Relaxed structures from a DFT study of Cl on O's site in amorphous InGaZnO4 (cooled at 270 K/ps)

They can include metastable forms and reference structures, such as a clean host or a free molecule. Learned potentials proposed many of the starting structures, and made any amorphous part.

A periodic cell (24 Ga, 24 In, 96 O and 24 Zn atoms), relaxed in r2SCAN:
168
Lattice="12.9061 0 0 0 12.9061 0 0 0 12.9061" pbc="T T T"
Zn 5.447 2.815 0.041
Zn 2.537 2.978 0.31
Ga 2.6 11.194 0.39
O 6.316 12.287 0.385
O 4.039 1.508 0.455
Zn 6.537 7.474 0.499
O 1.036 12.203 0.475
O 9.831 4.236 0.737
Ga 10.735 10.377 0.768
O 7.143 2.692 0.933
O 11.961 6.058 0.976
In 1.101 5.924 1.091
O 11.118 12.113 1.084
Zn 10.363 2.372 1.189
O 8.929 10.42 1.194
In 7.768 4.606 1.389
O 11.662 8.989 1.435
Zn 0.619 0.961 1.483
O 4.887 6.964 1.502
In 3.174 8.378 1.554
O 2.179 4.276 1.7
O 3.745 11.934 1.802
O 1.87 9.998 1.965
O 8.048 7.417 2.117
O 9.224 1.1 2.19
Zn 5.686 11.682 2.155
Ga 4.004 1.107 2.292
O 11.899 1.624 2.289
Zn 10.844 5.218 2.275
Zn 7.352 1.258 2.377
Ga 8.197 9.244 2.355
Ga 10.744 0.177 2.629
O 6.471 9.949 2.636
O 1.525 7.342 2.697
O 2.156 0.951 2.813
O 5.656 0.548 2.989
O 4.241 2.906 3.019
In 0.209 9.105 2.963
O 6.467 5.101 3.123
O 9.04 4.88 3.159
In 2.113 11.68 3.172
Ga 5.064 6.395 3.26
Ga 2.845 4.083 3.388
O 0.007 11.304 3.403
O 3.927 8.496 3.611
O 12.129 4.849 3.688
Ga 7.87 6.441 3.752
O 9.267 9.741 3.844
O 11.716 7.729 3.868
Zn 5.767 3.427 4.017
Ga 5.607 9.102 4.025
O 7.49 2.417 4.11
O 3.61 5.661 4.081
O 6.286 7.4 4.303
O 10.544 12.473 4.431
Ga 8.903 3.568 4.541
O 1.75 3.326 4.606
Ga 10.256 8.422 4.715
In 12.545 3.144 4.8
Ga 12.32 6.275 4.804
In 2.482 7.507 4.83
O 7.587 12.351 4.793
Zn 1.969 1.411 4.866
O 10.475 2.762 4.922
O 9.137 7.017 4.935
Ga 9.133 11.329 4.851
O 1.05 9.137 5.012
O 2.359 12.322 5.114
In 12.668 12.159 5.212
O 0.014 1.219 5.463
Ga 6.863 1.229 5.516
O 5.526 10.178 5.474
O 1.042 6.235 5.683
Zn 10.251 1.133 5.824
O 5.634 2.852 5.942
O 8.305 4.666 5.906
O 11.038 9.286 6.155
O 11.306 6.138 6.35
Ga 6.793 11.375 6.252
O 5.685 0.064 6.458
Ga 12.895 9.518 6.456
O 8.613 10.679 6.5
O 8.345 1.546 6.613
Ga 9.486 5.926 6.611
In 3.65 12.563 6.715
O 2.771 1.564 6.834
O 0.224 3.578 6.907
Zn 6.708 4.174 6.933
O 3.285 7.947 6.88
Zn 4.004 3.135 6.995
O 0.013 11.293 7.031
Ga 1.278 5.068 7.093
O 5.806 5.808 7.2
In 4.747 9.42 7.277
O 10.486 0.011 7.402
O 3.007 4.75 7.518
O 8.819 7.39 7.537
In 9.658 9.355 7.807
Zn 7.022 7.049 7.924
O 0.351 8.518 7.94
O 6.34 10.632 7.902
O 3.377 10.903 7.907
Zn 11.978 6.943 7.971
Ga 8.956 0.694 8.14
O 10.015 4.732 8.237
In 1.325 2.029 8.275
In 4.159 6.37 8.323
Zn 11.784 3.889 8.387
Zn 2.207 8.735 8.425
O 0.27 5.559 8.665
O 5.49 8.11 8.695
In 12.128 12.567 8.696
O 12.23 1.957 8.849
O 7.104 3.604 8.846
O 4.367 2.646 8.905
O 7.467 0.104 8.993
O 10.934 8.037 9.122
Ga 8.931 3.638 9.187
O 11.127 10.723 9.247
O 1.322 0.045 9.315
In 6.112 1.694 9.287
O 9.455 1.92 9.405
Ga 6.271 11.644 9.372
O 2.72 7.25 9.692
O 8.615 9.374 9.695
Zn 2.765 11.53 9.677
O 4.891 12.839 9.749
O 1.851 3.227 9.945
O 7.544 6.728 9.899
In 12.581 9.28 9.925
Zn 9.393 7.279 9.992
O 4.683 5.226 10.129
O 1.768 9.832 10.056
Ga 3.613 3.684 10.202
Zn 11.066 1.905 10.538
In 1.116 6.198 10.488
In 6.537 8.564 10.527
In 6.733 5.018 10.638
Ga 9.829 10.434 10.579
O 11.482 3.853 10.842
O 11.881 0.074 10.9
O 6.159 10.642 10.865
O 8.605 4.033 11.035
O 0.056 7.767 11.285
Zn 3.138 8.533 11.305
O 6.306 1.839 11.382
Zn 0.387 3.385 11.351
In 1.013 0.207 11.486
O 9.034 11.8 11.461
O 4.996 7.667 11.625
O 2.985 12.163 11.586
O 10.04 6.509 11.668
In 4.911 0.043 11.915
Ga 10.2 4.705 11.865
O 10.918 9.687 11.895
Zn 8.107 2.112 12.047
O 3.957 3.836 12.117
O 1.206 4.941 12.063
O 9.948 1.757 12.274
Zn 10.464 12.813 12.297
In 4.269 5.925 12.449
O 7.514 8.735 12.418
In 7.51 10.812 12.534
O 0.963 1.996 12.608
In 11.43 7.667 12.684
O 6.519 5.41 12.756
O 3.498 9.691 12.809
O 2.542 7.055 12.867
